Relaxed structures from a DFT study of SiHF3 adsorbed on Mo/Si-terminated tetragonal MoSi2(110)

They can include metastable forms and reference structures, such as a clean host or a free molecule. Learned potentials proposed many of the starting structures, and made any amorphous part.

A slab (F3HMo28Si57), relaxed in rev-vdW-DF2 with the first 42 atoms held:
89
Lattice="12.0174 0 0 -6.0044 10.4182 0 0 0 25" pbc="T T F"
Si 10.746 0.245 6
Mo 8.155 0.744 6
Si 5.564 1.243 6
Si 3.021 1.733 6
Mo 0.43 2.232 6
Si 9.857 2.732 6
Si 7.314 3.222 6
Mo 4.723 3.721 6
Si 2.132 4.22 6
Si -0.411 4.71 6
Mo -3.002 5.209 6
Si 6.424 5.708 6
Si 3.881 6.198 6
Mo 1.29 6.697 6
Si -1.301 7.197 6
Si -3.844 7.686 6
Mo 5.583 8.186 6
Si 2.992 8.685 6
Si 0.449 9.175 6
Mo -2.142 9.674 6
Si -4.733 10.173 6
Mo 0 0 8.274
Si 9.426 0.499 8.274
Si 6.884 0.989 8.274
Mo 4.293 1.488 8.274
Si 1.702 1.988 8.274
Si -0.841 2.477 8.274
Mo 8.585 2.977 8.274
Si 5.994 3.476 8.274
Si 3.451 3.966 8.274
Mo 0.86 4.465 8.274
Si -1.731 4.964 8.274
Si 7.744 5.454 8.274
Mo 5.153 5.953 8.274
Si 2.562 6.452 8.274
Si 0.019 6.942 8.274
Mo -2.572 7.441 8.274
Si 6.854 7.941 8.274
Si 4.312 8.431 8.274
Mo 1.721 8.93 8.274
Si -0.871 9.429 8.274
Si -3.413 9.919 8.274
Mo 8.155 0.746 10.516
Mo 0.432 2.239 10.523
Mo 4.723 3.721 10.519
Mo -3.002 5.208 10.519
Mo 1.289 6.69 10.525
Mo 5.582 8.185 10.517
Mo -2.142 9.674 10.517
Si 10.746 0.244 10.567
Si 5.564 1.243 10.569
Si 3.022 1.733 10.568
Si 9.856 2.731 10.568
Si 7.313 3.221 10.57
Si 2.132 4.22 10.573
Si -0.412 4.709 10.574
Si 6.425 5.708 10.57
Si 3.883 6.198 10.567
Si -1.302 7.197 10.567
Si -3.844 7.687 10.569
Si 2.993 8.686 10.567
Si 0.449 9.176 10.568
Si -4.733 10.172 10.568
Mo 0 0.001 12.72
Mo 4.292 1.486 12.722
Mo 8.585 2.973 12.722
Mo 0.862 4.466 12.745
Mo 5.154 5.956 12.722
Mo -2.573 7.443 12.72
Mo 1.722 8.932 12.717
Si 9.402 0.5 12.826
Si 6.907 0.986 12.825
Si 1.68 1.974 12.818
Si -0.823 2.464 12.819
Si 5.971 3.477 12.828
Si 3.486 3.963 12.823
Si -1.766 4.967 12.826
Si 7.768 5.453 12.83
Si 2.547 6.468 12.815
Si 0.043 6.957 12.814
Si 6.83 7.943 12.825
Si 4.336 8.432 12.829
Si -0.895 9.43 12.831
Si -3.39 9.916 12.827
F 0.881 4.405 15.336
H -0.157 6.597 16.074
F 2.347 6.278 16.33
Si 0.903 5.632 16.376
F 0.692 4.987 17.806

A slab (F3HMo28Si57), relaxed in rev-vdW-DF2 with the first 42 atoms held:
89
Lattice="12.0174 0 0 -6.0044 10.4182 0 0 0 25" pbc="T T F"
Si 10.746 0.245 6
Mo 8.155 0.744 6
Si 5.564 1.243 6
Si 3.021 1.733 6
Mo 0.43 2.232 6
Si 9.857 2.732 6
Si 7.314 3.222 6
Mo 4.723 3.721 6
Si 2.132 4.22 6
Si -0.411 4.71 6
Mo -3.002 5.209 6
Si 6.424 5.708 6
Si 3.881 6.198 6
Mo 1.29 6.697 6
Si -1.301 7.197 6
Si -3.844 7.686 6
Mo 5.583 8.186 6
Si 2.992 8.685 6
Si 0.449 9.175 6
Mo -2.142 9.674 6
Si -4.733 10.173 6
Mo 0 0 8.274
Si 9.426 0.499 8.274
Si 6.884 0.989 8.274
Mo 4.293 1.488 8.274
Si 1.702 1.988 8.274
Si -0.841 2.477 8.274
Mo 8.585 2.977 8.274
Si 5.994 3.476 8.274
Si 3.451 3.966 8.274
Mo 0.86 4.465 8.274
Si -1.731 4.964 8.274
Si 7.744 5.454 8.274
Mo 5.153 5.953 8.274
Si 2.562 6.452 8.274
Si 0.019 6.942 8.274
Mo -2.572 7.441 8.274
Si 6.854 7.941 8.274
Si 4.312 8.431 8.274
Mo 1.721 8.93 8.274
Si -0.871 9.429 8.274
Si -3.413 9.919 8.274
Mo 8.154 0.743 10.515
Mo 0.43 2.232 10.514
Mo 4.724 3.722 10.515
Mo -2.998 5.231 10.546
Mo 1.298 6.696 10.515
Si -1.287 7.194 10.55
Si -3.858 7.689 10.532
Mo 5.578 8.187 10.514
Mo -2.149 9.652 10.547
Si 10.745 0.246 10.566
Si 5.563 1.246 10.568
Si 3.021 1.734 10.569
Si 9.857 2.729 10.569
Si 7.315 3.222 10.569
Si 2.134 4.218 10.569
Si -0.408 4.71 10.569
Si 6.425 5.707 10.574
Si 3.882 6.197 10.566
Si 2.994 8.686 10.569
Si 0.451 9.175 10.569
Si -4.734 10.175 10.575
Mo 4.292 1.5 12.719
Mo 8.585 2.966 12.721
Mo 0.858 4.469 12.72
Mo 5.163 5.96 12.715
Mo 1.713 8.925 12.717
Mo 6.012 10.412 12.718
Si 9.404 0.487 12.817
Si 6.912 0.99 12.823
Si 1.678 1.994 12.82
Si -0.813 2.465 12.821
Si 5.968 3.48 12.822
Si 3.478 3.977 12.824
Si -1.746 4.925 12.838
Si 2.553 6.457 12.826
Si 0.054 6.936 12.819
Mo -2.552 7.438 12.835
Si 6.827 7.946 12.811
Si 4.328 8.422 12.831
Si -0.872 9.473 12.836
Si 7.771 5.438 12.86
Si -3.385 9.923 12.862
H -1.636 7.237 14.318
Si -3.207 7.59 15.265
F 7.245 7.944 15.563
F -3.017 6.238 16.121
F -2.453 8.729 16.12

A slab (F3HMo28Si57), relaxed in rev-vdW-DF2 with the first 42 atoms held:
89
Lattice="12.0174 0 0 -6.0044 10.4182 0 0 0 25" pbc="T T F"
Si 10.746 0.245 6
Mo 8.155 0.744 6
Si 5.564 1.243 6
Si 3.021 1.733 6
Mo 0.43 2.232 6
Si 9.857 2.732 6
Si 7.314 3.222 6
Mo 4.723 3.721 6
Si 2.132 4.22 6
Si -0.411 4.71 6
Mo -3.002 5.209 6
Si 6.424 5.708 6
Si 3.881 6.198 6
Mo 1.29 6.697 6
Si -1.301 7.197 6
Si -3.844 7.686 6
Mo 5.583 8.186 6
Si 2.992 8.685 6
Si 0.449 9.175 6
Mo -2.142 9.674 6
Si -4.733 10.173 6
Mo 0 0 8.274
Si 9.426 0.499 8.274
Si 6.884 0.989 8.274
Mo 4.293 1.488 8.274
Si 1.702 1.988 8.274
Si -0.841 2.477 8.274
Mo 8.585 2.977 8.274
Si 5.994 3.476 8.274
Si 3.451 3.966 8.274
Mo 0.86 4.465 8.274
Si -1.731 4.964 8.274
Si 7.744 5.454 8.274
Mo 5.153 5.953 8.274
Si 2.562 6.452 8.274
Si 0.019 6.942 8.274
Mo -2.572 7.441 8.274
Si 6.854 7.941 8.274
Si 4.312 8.431 8.274
Mo 1.721 8.93 8.274
Si -0.871 9.429 8.274
Si -3.413 9.919 8.274
Mo 8.157 0.75 10.523
Mo 0.43 2.232 10.519
Mo 4.723 3.72 10.518
Mo 9.014 5.202 10.524
Mo 1.29 6.697 10.516
Mo 5.583 8.186 10.517
Mo -2.142 9.675 10.516
Si 10.747 0.244 10.568
Si 5.563 1.243 10.568
Si 3.02 1.733 10.57
Si 9.857 2.731 10.574
Si 7.314 3.221 10.573
Si 2.133 4.22 10.569
Si -0.41 4.711 10.568
Si 6.423 5.708 10.568
Si 3.881 6.199 10.569
Si -1.301 7.197 10.568
Si -3.843 7.687 10.568
Si 2.992 8.684 10.568
Si 0.449 9.174 10.568
Si -4.732 10.173 10.569
Mo 4.293 1.486 12.721
Mo 8.584 2.976 12.745
Mo 0.862 4.468 12.72
Mo 5.153 5.954 12.721
Mo -2.572 7.442 12.72
Mo 1.719 8.93 12.719
Mo 6.013 10.415 12.722
Si 9.402 0.486 12.818
Si 6.899 0.974 12.818
Si 1.679 1.99 12.831
Si -0.806 2.475 12.82
Si 5.96 3.478 12.821
Si 3.475 3.964 12.828
Si -1.749 4.979 12.818
Si 7.765 5.468 12.82
Si 2.537 6.454 12.824
Si 0.044 6.941 12.829
Si 6.83 7.942 12.826
Si 4.336 8.429 12.828
Si -0.896 9.428 12.827
Si -3.389 9.917 12.825
F 8.47 2.969 15.349
H -1.29 3.811 16.119
F 10.197 1.352 16.356
Si 9.668 2.842 16.411
F 9.027 3.098 17.835

A slab (F3HMo28Si57), relaxed in rev-vdW-DF2 with the first 42 atoms held:
89
Lattice="12.0174 0 0 -6.0044 10.4182 0 0 0 25" pbc="T T F"
Si 10.746 0.245 6
Mo 8.155 0.744 6
Si 5.564 1.243 6
Si 3.021 1.733 6
Mo 0.43 2.232 6
Si 9.857 2.732 6
Si 7.314 3.222 6
Mo 4.723 3.721 6
Si 2.132 4.22 6
Si -0.411 4.71 6
Mo -3.002 5.209 6
Si 6.424 5.708 6
Si 3.881 6.198 6
Mo 1.29 6.697 6
Si -1.301 7.197 6
Si -3.844 7.686 6
Mo 5.583 8.186 6
Si 2.992 8.685 6
Si 0.449 9.175 6
Mo -2.142 9.674 6
Si -4.733 10.173 6
Mo 0 0 8.274
Si 9.426 0.499 8.274
Si 6.884 0.989 8.274
Mo 4.293 1.488 8.274
Si 1.702 1.988 8.274
Si -0.841 2.477 8.274
Mo 8.585 2.977 8.274
Si 5.994 3.476 8.274
Si 3.451 3.966 8.274
Mo 0.86 4.465 8.274
Si -1.731 4.964 8.274
Si 7.744 5.454 8.274
Mo 5.153 5.953 8.274
Si 2.562 6.452 8.274
Si 0.019 6.942 8.274
Mo -2.572 7.441 8.274
Si 6.854 7.941 8.274
Si 4.312 8.431 8.274
Mo 1.721 8.93 8.274
Si -0.871 9.429 8.274
Si -3.413 9.919 8.274
Mo 8.148 0.722 10.547
Mo 0.429 2.231 10.515
Mo 4.723 3.72 10.514
Mo -3.001 5.211 10.516
Mo 1.295 6.72 10.546
Mo 5.59 8.184 10.515
Si 3.006 8.682 10.55
Si 0.434 9.177 10.532
Mo -2.147 9.675 10.514
Si 10.748 0.245 10.569
Si 5.563 1.245 10.576
Si 3.02 1.734 10.566
Si 9.856 2.734 10.569
Si 7.314 3.222 10.569
Si 2.132 4.218 10.569
Si -0.41 4.71 10.569
Si 6.427 5.706 10.569
Si 3.885 6.198 10.57
Si -1.3 7.195 10.573
Si -3.843 7.685 10.566
Si -4.731 10.174 10.569
Mo 4.291 1.483 12.718
Mo 8.584 2.988 12.72
Mo 0.86 4.454 12.721
Mo 5.152 5.957 12.72
Mo -2.562 7.448 12.715
Mo 6.005 10.414 12.717
Si 9.424 0.543 12.836
Si 1.679 1.975 12.816
Si -0.813 2.478 12.823
Si 5.97 3.482 12.82
Si 3.479 3.954 12.821
Si -1.758 4.968 12.822
Si 7.771 5.465 12.825
Si 2.547 6.412 12.838
Si 6.845 7.945 12.826
Si 4.346 8.424 12.819
Mo 1.741 8.924 12.835
Si -0.898 9.435 12.811
Si -3.397 9.911 12.831
Si 6.912 0.993 12.865
Si 0.046 6.926 12.858
H 2.659 8.739 14.318
Si 1.08 9.051 15.265
F -0.494 9.369 15.563
F 1.299 7.7 16.116
F 1.807 10.203 16.125

A slab (F3HMo28Si57), relaxed in rev-vdW-DF2 with the first 42 atoms held:
89
Lattice="12.0174 0 0 -6.0044 10.4182 0 0 0 25" pbc="T T F"
Si 10.746 0.245 6
Mo 8.155 0.744 6
Si 5.564 1.243 6
Si 3.021 1.733 6
Mo 0.43 2.232 6
Si 9.857 2.732 6
Si 7.314 3.222 6
Mo 4.723 3.721 6
Si 2.132 4.22 6
Si -0.411 4.71 6
Mo -3.002 5.209 6
Si 6.424 5.708 6
Si 3.881 6.198 6
Mo 1.29 6.697 6
Si -1.301 7.197 6
Si -3.844 7.686 6
Mo 5.583 8.186 6
Si 2.992 8.685 6
Si 0.449 9.175 6
Mo -2.142 9.674 6
Si -4.733 10.173 6
Mo 0 0 8.274
Si 9.426 0.499 8.274
Si 6.884 0.989 8.274
Mo 4.293 1.488 8.274
Si 1.702 1.988 8.274
Si -0.841 2.477 8.274
Mo 8.585 2.977 8.274
Si 5.994 3.476 8.274
Si 3.451 3.966 8.274
Mo 0.86 4.465 8.274
Si -1.731 4.964 8.274
Si 7.744 5.454 8.274
Mo 5.153 5.953 8.274
Si 2.562 6.452 8.274
Si 0.019 6.942 8.274
Mo -2.572 7.441 8.274
Si 6.854 7.941 8.274
Si 4.312 8.431 8.274
Mo 1.721 8.93 8.274
Si -0.871 9.429 8.274
Si -3.413 9.919 8.274
Mo 8.155 0.744 10.517
Mo 0.431 2.233 10.517
Mo 4.724 3.728 10.525
Mo -3.002 5.21 10.519
Mo 1.29 6.697 10.519
Mo 5.581 8.179 10.523
Mo -2.142 9.672 10.516
Si 10.746 0.246 10.568
Si 5.564 1.242 10.568
Si 3.02 1.732 10.567
Si 9.857 2.731 10.569
Si 7.315 3.221 10.567
Si 2.13 4.22 10.567
Si -0.412 4.71 10.57
Si 6.425 5.709 10.574
Si 3.881 6.198 10.573
Si -1.3 7.197 10.57
Si -3.843 7.687 10.568
Si 2.991 8.685 10.568
Si 0.449 9.175 10.569
Si -4.733 10.174 10.567
Mo 0.001 -0.001 12.72
Mo 4.291 1.486 12.717
Mo 8.586 2.975 12.72
Mo 0.86 4.463 12.722
Mo 5.151 5.952 12.745
Mo -2.572 7.445 12.722
Mo 1.721 8.932 12.722
Si 9.403 0.502 12.827
Si 6.909 0.988 12.831
Si 1.677 1.987 12.829
Si -0.816 2.475 12.825
Si 5.97 3.461 12.814
Si 3.467 3.95 12.815
Si -1.754 4.965 12.83
Si 7.78 5.451 12.826
Si 2.527 6.455 12.823
Si 0.043 6.941 12.829
Si 6.836 7.954 12.819
Si 4.334 8.444 12.818
Si -0.894 9.432 12.825
Si -3.389 9.919 12.826
F 5.144 6.015 15.336
H 6.153 3.812 16.079
F 3.653 4.162 16.33
Si 5.105 4.79 16.378
F 5.32 5.434 17.808
